Relaxed surfaces of BaCa7BeMn15P16 (Cm)

Miller indices refer to the conventional cell with roughly a = 13.8 Å, b = 8.1 Å, c = 14.1 Å, beta = 90.1°. A slab's termination, or an adsorbate's site, needn't be the most stable one. Unless it was free, the lattice is the bulk crystal's, which may come from another functional.

A (111) slab (2 Ba, 2 Be, 14 Ca, 30 Mn and 32 P atoms, net moment 10 μB), relaxed in r2SCAN with the first 40 atoms held:
80
Lattice="8.0048 0 0 4.1401 15.6982 0 0 0 27.0852" pbc="T T F"
Mn 6.076 4.635 11.047
Mn 5.09 0.718 11.074
Mn 7.137 8.588 11.114
Mn 8.177 12.516 11.083
P 4.417 2.976 11.751
P 5.443 6.925 11.773
P 7.519 14.787 11.783
Ca 1.797 1.577 11.98
Ca 2.835 5.508 11.965
Ca 3.869 9.447 11.992
P 6.482 10.874 11.991
Ca 4.896 13.385 12.015
P 9.238 8.036 12.104
P 7.184 0.182 12.187
P 8.214 4.113 12.198
P 10.3 11.961 12.208
Mn 6.557 2.451 12.875
Mn 7.561 6.374 12.895
Mn 8.606 10.322 12.913
Mn 9.642 14.236 12.909
Mn 4.002 3.053 14.172
Mn 5.094 7.043 14.208
Mn 7.153 14.846 14.221
Be 6.14 10.986 14.259
P 2.335 1.402 14.905
P 3.411 5.289 14.898
P 4.571 9.43 14.885
P 5.467 13.138 14.889
Ca 8.754 3.93 15.125
Ca 10.847 11.832 15.126
Ca 11.876 15.693 15.111
Ba 9.831 7.911 15.161
P 6.176 2.509 15.336
P 7.101 6.42 15.343
P 8.129 10.485 15.322
P 9.245 14.308 15.336
Mn 5.458 4.725 15.968
Mn 6.535 8.757 16.05
Mn 7.529 12.67 16.017
Mn 4.455 0.861 16.061
Mn 8.145 6.18 8.16
Mn 7.09 2.273 8.277
Mn 9.178 10.206 8.351
Ba 5.845 11.081 8.382
P 5.444 0.539 8.626
P 6.457 4.544 8.603
P 7.529 8.45 8.62
P 8.675 12.572 8.636
Be 10.19 14.135 8.648
Ca 3.843 3.114 8.902
Ca 4.87 7.053 8.94
Ca 6.956 14.968 8.947
P 1.27 1.732 9.042
P 2.327 5.62 9.034
P 3.28 9.543 9.112
P 4.255 13.613 9.082
Mn 9.638 7.85 9.699
Mn 7.59 0.113 9.771
Mn 8.654 3.969 9.806
Mn 10.731 11.884 9.804
Mn 1.897 1.537 17.3
Mn 4.016 9.397 17.346
Mn 2.995 5.443 17.411
Mn 5.045 13.286 17.352
P 4.39 15.567 18.029
P 1.298 3.814 18.054
P 3.363 11.672 18.061
Ca 6.738 2.38 18.19
Ca 7.772 6.29 18.219
P 2.389 7.727 18.24
Ca 8.803 10.273 18.227
Ca 9.835 14.154 18.202
P 4.104 0.972 18.506
P 5.171 4.879 18.453
P 6.221 8.838 18.516
P 7.219 12.764 18.482
Mn 6.553 15.034 18.844
Mn 3.483 3.231 18.921
Mn 4.567 7.166 18.898
Mn 5.554 11.101 18.938

A (010) slab (3 Ba, 3 Be, 21 Ca, 45 Mn and 48 P atoms, net moment 15 μB), relaxed in r2SCAN:
120
Lattice="14.046 0 0 0.0001 13.7849 0 0 0 28.1447" pbc="T T F"
P 12.864 8.827 7.84
P 5.824 1.809 7.944
P 8.169 5.083 7.952
Mn 8.082 2.623 8.101
Ca 10.474 6.924 8.109
P 1.285 11.986 8.145
Ca 3.507 0.004 8.171
Mn 5.978 4.207 8.159
Mn 1.091 9.638 8.162
Mn 13.038 11.185 8.17
Ba 0.191 6.636 9.627
P 2.419 8.827 9.946
Ca 6.93 0.062 10.032
P 2.331 1.832 10.046
P 9.32 1.781 9.987
Mn 4.755 2.53 9.986
Mn 9.264 4.385 10.009
P 4.694 5.09 9.971
P 11.594 5.067 10.023
Ca 7.06 6.833 10.023
P 9.364 8.715 9.985
Mn 11.796 9.408 9.952
Be 2.337 11.239 10.017
P 11.735 11.959 10.007
P 4.602 12.009 10.064
Ca 0.092 13.701 10.066
Mn 11.423 2.744 10.239
Mn 4.513 9.695 10.245
Mn 9.551 11.089 10.251
Mn 2.627 4.146 10.491
P 1.261 11.826 11.935
P 12.832 1.883 11.952
Mn 1.147 2.576 12.039
Mn 5.795 4.269 12.044
Mn 12.873 4.317 12.04
Ca 3.536 6.921 12.026
Ca 10.532 6.9 12.048
P 5.86 8.739 12.006
P 12.915 8.671 12.032
Mn 1.221 9.438 12.009
Mn 8.193 9.442 11.975
Mn 12.891 11.078 12.01
Mn 5.856 11.208 12.028
P 8.167 11.951 12.012
Ca 10.524 13.769 11.996
Ca 3.519 0.014 12.068
P 5.857 1.844 12.078
Mn 8.192 2.593 12.074
P 8.115 5.059 12.082
P 1.23 4.986 12.232
Ca 7.02 0.011 14.072
P 9.379 1.832 14.072
P 2.381 1.957 14.072
Mn 4.657 2.643 14.072
Mn 11.694 2.607 14.072
Be 2.373 4.257 14.072
Mn 9.311 4.332 14.072
P 4.566 5.042 14.072
P 11.696 5.05 14.072
Ca 0.006 6.907 14.072
Ca 6.978 6.877 14.072
P 2.373 8.704 14.072
P 9.339 8.683 14.072
Mn 11.667 9.435 14.072
Mn 4.716 9.491 14.072
Mn 2.349 11.164 14.072
Mn 9.32 11.181 14.072
P 11.643 11.832 14.072
P 4.709 11.945 14.072
Ba 0.017 13.724 14.072
P 1.23 4.986 15.913
Ca 3.519 0.014 16.077
P 5.857 1.844 16.067
Mn 1.147 2.576 16.106
Mn 8.192 2.593 16.071
Mn 5.795 4.269 16.101
Mn 12.873 4.317 16.105
P 8.115 5.059 16.063
Ca 3.536 6.921 16.118
Ca 10.532 6.9 16.097
P 5.86 8.739 16.139
P 12.915 8.671 16.113
Mn 1.221 9.438 16.136
Mn 12.891 11.078 16.135
Mn 5.856 11.208 16.116
P 8.167 11.951 16.132
Ca 10.524 13.769 16.149
P 12.832 1.883 16.193
Mn 8.193 9.442 16.169
P 1.261 11.826 16.209
Mn 2.627 4.146 17.654
Mn 11.423 2.744 17.905
Mn 4.513 9.695 17.9
Mn 9.551 11.089 17.893
Ca 6.93 0.062 18.112
P 2.331 1.832 18.099
Mn 9.264 4.385 18.136
P 11.594 5.067 18.121
Ca 7.06 6.833 18.122
Be 2.337 11.239 18.127
P 4.602 12.009 18.08
P 11.735 11.959 18.137
Ca 0.092 13.701 18.078
P 9.32 1.781 18.158
Mn 4.755 2.53 18.159
P 4.694 5.09 18.174
P 9.364 8.715 18.16
P 2.419 8.827 18.199
Mn 11.796 9.408 18.193
Ba 0.191 6.636 18.517
Ca 3.507 0.004 19.974
Mn 8.082 2.623 20.044
Mn 5.978 4.207 19.986
Ca 10.474 6.924 20.036
Mn 1.091 9.638 19.982
Mn 13.038 11.185 19.975
P 1.285 11.986 20
P 5.824 1.809 20.2
P 8.169 5.083 20.193
P 12.864 8.827 20.305

A (111) slab (2 Ba, 2 Be, 14 Ca, 30 Mn and 32 P atoms, net moment 6.5 μB), relaxed in r2SCAN with the first 33 atoms held:
80
Lattice="8.0048 0 0 4.1401 15.6982 0 0 0 28.3578" pbc="T T F"
Ca 5.937 4.708 11.945
Ca 6.976 8.638 11.93
Ca 4.896 0.817 11.979
Ca 8.009 12.578 11.957
P 10.622 14.005 11.955
P 5.374 11.167 12.069
P 3.319 3.312 12.151
P 4.35 7.244 12.163
P 6.435 15.091 12.172
Mn 2.693 5.582 12.84
Mn 1.637 1.669 12.874
Mn 3.697 9.504 12.86
Mn 4.741 13.453 12.878
Mn 8.142 6.184 14.137
Mn 7.153 2.278 14.185
Mn 9.235 10.174 14.172
Be 10.28 14.117 14.224
P 8.711 12.56 14.85
P 5.467 0.57 14.854
P 6.476 4.532 14.87
P 7.551 8.42 14.863
Ca 3.871 3.125 15.075
Ca 4.889 7.061 15.09
Ba 5.967 11.041 15.126
Ca 6.983 14.963 15.091
P 1.24 1.74 15.301
P 2.311 5.64 15.301
P 3.236 9.551 15.307
P 4.264 13.616 15.287
Mn 9.598 7.855 15.933
Mn 7.529 0.103 15.981
Mn 8.595 3.991 16.026
Mn 10.675 11.887 16.015
Ba 9.866 14.186 8.164
Mn 5.18 13.289 8.522
Be 2.084 1.589 8.745
P 1.503 3.629 8.731
P 3.543 11.611 8.668
P 4.734 15.675 8.669
P 2.711 7.689 8.786
Ca 6.929 2.426 8.936
Ca 8.152 6.215 8.868
Ca 9.052 10.096 8.914
P 4.204 1.116 9.11
P 5.447 4.98 9.125
P 6.517 8.566 9.118
P 7.342 12.616 9.123
Mn 3.696 3.441 9.648
Mn 5.628 10.779 9.59
Mn 4.722 7.141 9.66
Mn 6.849 15.006 9.747
Mn 1.199 3.823 11.11
Mn 2.217 7.766 11.105
Mn 3.263 11.777 11.064
Mn 4.267 15.603 11.065
P 7.502 2.19 11.836
P 8.565 6.08 11.783
P 9.589 10.082 11.8
Mn 9.813 14.204 16.562
Mn 6.541 2.465 16.692
Mn 4.847 0.797 17.347
Mn 5.924 4.791 17.299
Mn 7.113 8.588 17.358
Mn 8.081 12.528 17.43
P 4.352 3.04 18.046
Ca 2.807 5.547 18.14
P 5.396 6.999 18.063
P 7.444 14.789 18.054
Ca 1.714 1.613 18.16
Ca 3.861 9.442 18.165
P 6.482 10.879 18.233
Ca 4.867 13.415 18.19
P 7.081 0.274 18.412
P 8.098 4.05 18.446
P 9.277 8.017 18.437
P 10.274 12.059 18.472
Mn 7.596 6.351 18.873
Mn 8.663 10.298 18.875
Mn 9.609 14.326 19.07
Mn 6.4 2.494 19.183

A (10-2) slab (4 Ba, 4 Be, 28 Ca, 60 Mn and 64 P atoms, net moment 20 μB), relaxed in r2SCAN with the first 80 atoms held:
160
Lattice="8.1414 0 0 0 30.9416 0 0 0 27.102" pbc="T T F"
Be 4.071 9.586 11.029
Mn 2.008 1.808 11.051
Mn 6.133 1.808 11.051
Mn 0 9.53 11.056
Mn 2.029 17.268 11.086
Mn 6.113 17.268 11.086
Mn 0 24.935 11.094
Mn 4.071 24.948 11.079
P 2.192 8.446 11.697
P 5.949 8.446 11.697
P 4.071 16.055 11.748
P 0 0.57 11.76
P 4.071 0.579 11.841
P 0 16.033 11.837
P 2.047 23.766 11.79
P 6.094 23.766 11.79
Ba 0 6.198 11.939
Ca 2.019 13.897 11.941
Ca 6.122 13.897 11.941
Ca 4.071 6.151 11.961
Ca 0 21.609 11.981
Ca 4.071 21.606 11.999
Ca 2.02 29.339 11.98
Ca 6.122 29.339 11.98
P 4.071 11.657 12.054
P 2.102 3.911 12.179
P 6.04 3.911 12.179
P 0 11.729 12.17
P 2.027 19.442 12.175
P 6.115 19.442 12.175
P 0 27.2 12.211
P 4.071 27.182 12.164
Mn 2.035 10.524 12.848
Mn 6.107 10.524 12.848
Mn 0 18.205 12.848
Mn 4.071 2.685 12.944
Mn 0 2.766 12.869
Mn 4.071 18.256 12.859
Mn 2.068 25.984 12.884
Mn 6.074 25.984 12.884
Mn 0 0.148 14.208
Mn 4.071 0.135 14.223
Mn 2.063 7.949 14.18
Mn 6.079 7.949 14.18
Be 0 15.728 14.158
Mn 4.071 15.671 14.185
Mn 2.042 23.41 14.215
Mn 6.1 23.41 14.215
P 1.878 14.588 14.826
P 6.263 14.588 14.826
P 4.071 6.712 14.889
P 0 22.196 14.877
P 2.024 29.907 14.919
P 6.118 29.907 14.919
P 0 6.72 14.969
P 4.071 22.174 14.965
Ca 2.051 4.539 15.109
Ca 6.09 4.539 15.109
Ca 0 12.293 15.09
Ba 4.071 12.34 15.068
Ca 2.052 20.039 15.07
Ca 6.09 20.039 15.07
Ca 0 27.747 15.128
Ca 4.071 27.751 15.11
P 0 17.798 15.183
P 0 2.382 15.293
P 4.071 2.399 15.34
P 1.969 10.052 15.308
P 6.172 10.052 15.308
P 4.071 17.87 15.299
P 2.044 25.583 15.304
P 6.098 25.583 15.304
Mn 2.003 1.184 16.013
Mn 6.138 1.184 16.013
Mn 4.071 8.907 15.998
Mn 2.036 16.665 15.977
Mn 6.105 16.665 15.977
Mn 4.071 24.347 15.977
Mn 0 24.397 15.988
Mn 0 8.826 16.073
Mn 4.071 18.793 8.146
Mn 4.071 3.388 8.305
Mn 2.037 11.084 8.297
Mn 6.104 11.084 8.297
Mn 0 18.803 8.293
Mn 2.034 26.5 8.301
Mn 6.107 26.5 8.301
Be 0 3.409 8.484
Ba 4.071 30.887 8.454
P 1.889 2.288 8.586
P 6.253 2.288 8.586
P 0 9.888 8.596
P 2.035 17.612 8.633
P 6.106 17.612 8.633
P 4.071 25.33 8.625
P 4.071 9.874 8.734
P 0 25.291 8.651
P 0 5.528 8.813
Ca 0 0.002 8.949
Ca 2.058 7.731 8.859
Ca 6.084 7.731 8.859
Ca 0 15.456 8.94
Ca 4.071 15.454 8.908
Ca 2.043 23.158 8.904
Ca 6.099 23.158 8.904
P 4.071 5.626 9.046
P 2.039 13.343 9.029
P 6.102 13.343 9.029
P 0 21.059 9.024
P 4.071 21.088 9.015
P 1.954 28.718 9.093
P 6.187 28.718 9.093
Mn 2.016 4.441 9.732
Mn 6.125 4.441 9.732
Mn 4.071 12.142 9.721
Mn 0 12.184 9.736
Mn 2.023 19.892 9.774
Mn 6.118 19.892 9.774
Mn 0 27.489 9.821
Mn 4.071 27.614 9.754
Be 4.071 21.755 17.177
Mn 0 6.202 17.316
Mn 4.071 6.229 17.341
Mn 2.042 14.051 17.312
Mn 6.1 14.051 17.312
Mn 0 21.757 17.294
Mn 2.027 29.516 17.333
Mn 6.114 29.516 17.333
P 2.201 20.698 17.893
P 5.941 20.698 17.893
P 0 12.83 17.993
P 0 28.309 18.033
P 4.071 28.313 18.017
P 2.056 5.069 18.055
P 6.085 5.069 18.055
P 4.071 12.842 18.145
Ca 4.071 18.458 18.091
Ca 0 2.964 18.181
Ca 4.071 2.954 18.193
Ca 2.015 10.707 18.181
Ca 6.126 10.707 18.181
Ca 2.036 26.215 18.152
Ca 6.105 26.215 18.152
P 4.071 8.546 18.422
P 2.071 16.239 18.447
P 6.07 16.239 18.447
P 0 24.031 18.427
P 4.071 24.108 18.414
P 2.03 0.801 18.467
P 6.111 0.801 18.467
P 0 8.556 18.533
Ba 0 18.588 18.6
Mn 2.08 22.902 18.674
Mn 6.061 22.902 18.674
Mn 2.06 7.356 18.85
Mn 6.081 7.356 18.85
Mn 0 15.054 18.78
Mn 0 30.529 18.848
Mn 4.071 30.533 18.818
Mn 4.071 15.04 18.912

A (10-1) slab (3 Ba, 3 Be, 21 Ca, 45 Mn and 48 P atoms, net moment 14.7 μB), relaxed in r2SCAN with the first 56 atoms held:
120
Lattice="8.1414 0 0 0 19.6802 0 0 0 30.3935" pbc="T T F"
P 2.102 2.646 12.32
P 6.04 2.646 12.32
P 2.044 12.545 12.335
P 6.098 12.545 12.335
Mn 0 1.341 12.61
Mn 0 11.203 12.606
Mn 4.071 11.159 12.58
Mn 4.071 1.241 12.655
Ca 4.071 4.84 12.825
Ba 0 4.892 12.819
Ca 4.071 14.661 12.84
Ca 0 14.652 12.856
Mn 0 8.331 13.041
Be 4.071 8.393 13.034
Mn 0 18.113 13.047
Mn 4.071 18.096 13.057
P 2.192 7.099 13.305
P 5.949 7.099 13.305
P 2.024 16.767 13.344
P 6.118 16.767 13.344
P 4.071 10.03 14.664
P 0 0.207 14.786
P 4.071 0.208 14.836
P 0 10.061 14.797
Mn 2.035 8.704 15.057
Mn 6.107 8.704 15.057
Mn 2.003 18.522 15.087
Mn 6.138 18.522 15.087
Ca 2.051 2.31 15.297
Ca 6.09 2.31 15.297
Ca 2.019 12.19 15.27
Ca 6.122 12.19 15.27
Mn 2.063 5.839 15.501
Mn 6.079 5.839 15.501
Mn 2.029 15.658 15.53
Mn 6.113 15.658 15.53
P 4.071 4.44 15.779
P 0 14.248 15.849
P 4.071 14.297 15.773
P 0 4.423 15.858
P 1.969 7.474 17.239
P 6.172 7.474 17.239
P 2.027 17.373 17.254
P 6.115 17.373 17.254
Mn 4.071 6.169 17.529
Mn 0 15.986 17.499
Mn 4.071 16.031 17.525
Mn 0 6.068 17.574
Ca 0 9.668 17.744
Ba 4.071 9.719 17.738
Ca 0 19.489 17.759
Ca 4.071 19.48 17.775
Mn 0 3.244 17.976
Mn 4.071 3.261 17.966
Be 0 13.221 17.953
Mn 4.071 13.158 17.96
Ba 4.071 19.655 7.693
Ca 0 0.278 8.075
Ca 0 10.035 8.066
Ca 4.071 10.028 8.1
Mn 0 13.328 8.34
P 1.927 2.288 8.379
P 6.214 2.288 8.379
Mn 4.071 3.432 8.437
P 2.024 12.03 8.381
P 6.118 12.03 8.381
Mn 4.071 13.272 8.446
Be 0 3.375 8.641
P 0 5.248 9.633
P 4.071 15.156 9.845
P 4.071 5.278 9.881
P 0 15.151 9.911
Mn 2.026 3.943 10.174
Mn 6.116 3.943 10.174
Mn 2.054 13.794 10.222
Mn 6.087 13.794 10.222
Ca 2.06 7.334 10.406
Ca 6.081 7.334 10.406
Ca 2.011 17.156 10.478
Ca 6.131 17.156 10.478
Mn 2.046 1.034 10.574
Mn 6.095 1.034 10.574
Mn 2.036 10.884 10.602
Mn 6.106 10.884 10.602
P 0 9.467 10.824
P 0 19.309 10.837
P 4.071 19.279 10.82
P 4.071 9.44 10.89
P 2.041 1.921 18.194
P 6.101 1.921 18.194
P 1.88 11.941 18.175
P 6.261 11.941 18.175
P 0 14.832 19.622
P 0 4.989 19.746
P 4.071 5.021 19.713
P 4.071 14.862 19.711
Mn 2.02 13.533 20.018
Mn 6.121 13.533 20.018
Mn 2.072 3.634 20.088
Mn 6.07 3.634 20.088
Ca 2.016 7.129 20.22
Ca 6.126 7.129 20.22
Ca 2.028 16.945 20.184
Ca 6.113 16.945 20.184
Mn 2.03 0.69 20.302
Mn 6.111 0.69 20.302
Mn 2.004 10.625 20.323
Mn 6.137 10.625 20.323
P 0 19.014 20.642
P 4.071 19.024 20.649
P 0 9.229 20.651
P 4.071 9.283 20.824
Mn 0 1.199 22.089
Mn 4.071 1.202 22.089
P 2.036 2.324 22.101
P 6.106 2.324 22.101
Mn 0 11.111 22.125
Mn 4.071 11.216 22.118
P 2.013 12.301 22.075
P 6.128 12.301 22.075
